Relaxed structures: Ba3GeO

In Ba3GeO, every Ba atom was replaced by Ca, Sr or Pb. Each began in the structure of Ba3GeO, and the atoms and the lattice relaxed within its symmetry.

Ba3GeO (Imma), relaxed in BEEF-vdW (VASP):
{"group": "Imma", "cell": {"a": 7.646, "b": 10.881, "c": 7.641}, "sites": [["Ba", "4e", 0, 0.25, 0.9197], ["Ba", "8g", 0.25, 0.0417, 0.25], ["Ge", "4e", 0, 0.25, 0.4882], ["O", "4a", 0, 0, 0]]}

Ba3GeO (Imma), relaxed in HSEsol+SOC (our DFT code):
{"group": "Imma", "cell": {"a": 7.482, "b": 10.644, "c": 7.487}, "sites": [["Ba", "4e", 0, 0.25, 0.0761], ["Ba", "8g", 0.25, 0.0394, 0.75], ["Ge", "4e", 0, 0.25, 0.5106], ["O", "4a", 0, 0, 0]]}

Ca3GeO (Imma), relaxed in HSEsol+SOC (our DFT code):
{"group": "Imma", "cell": {"a": 6.6, "b": 9.335, "c": 6.618}, "sites": [["Ca", "4e", 0, 0.25, 0.0323], ["Ca", "8g", 0.25, 0.0164, 0.75], ["Ge", "4e", 0, 0.25, 0.5005], ["O", "4a", 0, 0, 0]]}

Sr3GeO (Imma), relaxed in HSE06 (our DFT code):
{"group": "Imma", "cell": {"a": 7.124, "b": 10.099, "c": 7.159}, "sites": [["Ge", "4e", 0, 0.25, 0.5041], ["O", "4a", 0, 0, 0], ["Sr", "4e", 0, 0.25, 0.0592], ["Sr", "8g", 0.25, 0.0307, 0.75]]}

Sr3GeO (Imma), relaxed in HSEsol+SOC (our DFT code):
{"group": "Imma", "cell": {"a": 7.046, "b": 9.983, "c": 7.082}, "sites": [["Ge", "4e", 0, 0.25, 0.5038], ["O", "4a", 0, 0, 0], ["Sr", "4e", 0, 0.25, 0.0579], ["Sr", "8g", 0.25, 0.03, 0.75]]}

Pb3GeO (Imma), relaxed in PBEsol (our DFT code):
{"group": "Imma", "cell": {"a": 6.903, "b": 9.733, "c": 7.035}, "sites": [["Ge", "4e", 0, 0.25, 0.515], ["O", "4a", 0, 0, 0], ["Pb", "4e", 0, 0.25, 0.0945], ["Pb", "8g", 0.25, 0.0481, 0.75]]}

Pb3GeO (Imma), relaxed in BEEF-vdW (VASP):
{"group": "Imma", "cell": {"a": 7.116, "b": 10.028, "c": 7.212}, "sites": [["Ge", "4e", 0, 0.25, 0.5151], ["O", "4a", 0, 0, 0], ["Pb", "4e", 0, 0.25, 0.0932], ["Pb", "8g", 0.25, 0.0488, 0.75]]}

Pb3GeO (Imma), relaxed in HSE06 (our DFT code):
{"group": "Imma", "cell": {"a": 6.984, "b": 9.83, "c": 7.041}, "sites": [["Ge", "4e", 0, 0.25, 0.517], ["O", "4a", 0, 0, 0], ["Pb", "4e", 0, 0.25, 0.0943], ["Pb", "8g", 0.25, 0.0484, 0.75]]}

Pb3GeO (Imma), relaxed in HSEsol+SOC (our DFT code):
{"group": "Imma", "cell": {"a": 6.896, "b": 9.667, "c": 6.976}, "sites": [["Ge", "4e", 0, 0.25, 0.5193], ["O", "4a", 0, 0, 0], ["Pb", "4e", 0, 0.25, 0.0989], ["Pb", "8g", 0.25, 0.0496, 0.75]]}

Sr3GeO (Imma), held on the lattice of Ba3GeO, relaxed in r2SCAN (our DFT code):
{"group": "Imma", "cell": {"a": 7.578, "b": 10.797, "c": 7.579}, "sites": [["Ge", "4e", 0, 0.25, 0.5107], ["O", "4a", 0, 0, 0], ["Sr", "4e", 0, 0.25, 0.0735], ["Sr", "8g", 0.25, 0.0393, 0.75]]}

Sr3GeO (Imma), held on the lattice of Ba3GeO, relaxed in PBEsol (our DFT code):
{"group": "Imma", "cell": {"a": 7.481, "b": 10.63, "c": 7.479}, "sites": [["Ge", "4e", 0, 0.25, 0.4904], ["O", "4a", 0, 0, 0], ["Sr", "4e", 0, 0.25, 0.9297], ["Sr", "8g", 0.25, 0.0374, 0.25]]}

Sr3GeO (Imma), held on the lattice of Ba3GeO, relaxed in HSE06 (our DFT code):
{"group": "Imma", "cell": {"a": 7.576, "b": 10.795, "c": 7.573}, "sites": [["Ge", "4e", 0, 0.25, 0.4904], ["O", "4a", 0, 0, 0], ["Sr", "4e", 0, 0.25, 0.9299], ["Sr", "8g", 0.25, 0.0374, 0.25]]}

Sr3GeO (Imma), held on the lattice of Ba3GeO, relaxed in HSEsol+SOC (our DFT code):
{"group": "Imma", "cell": {"a": 7.482, "b": 10.644, "c": 7.488}, "sites": [["Ge", "4e", 0, 0.25, 0.5085], ["O", "4a", 0, 0, 0], ["Sr", "4e", 0, 0.25, 0.0673], ["Sr", "8g", 0.25, 0.0358, 0.75]]}
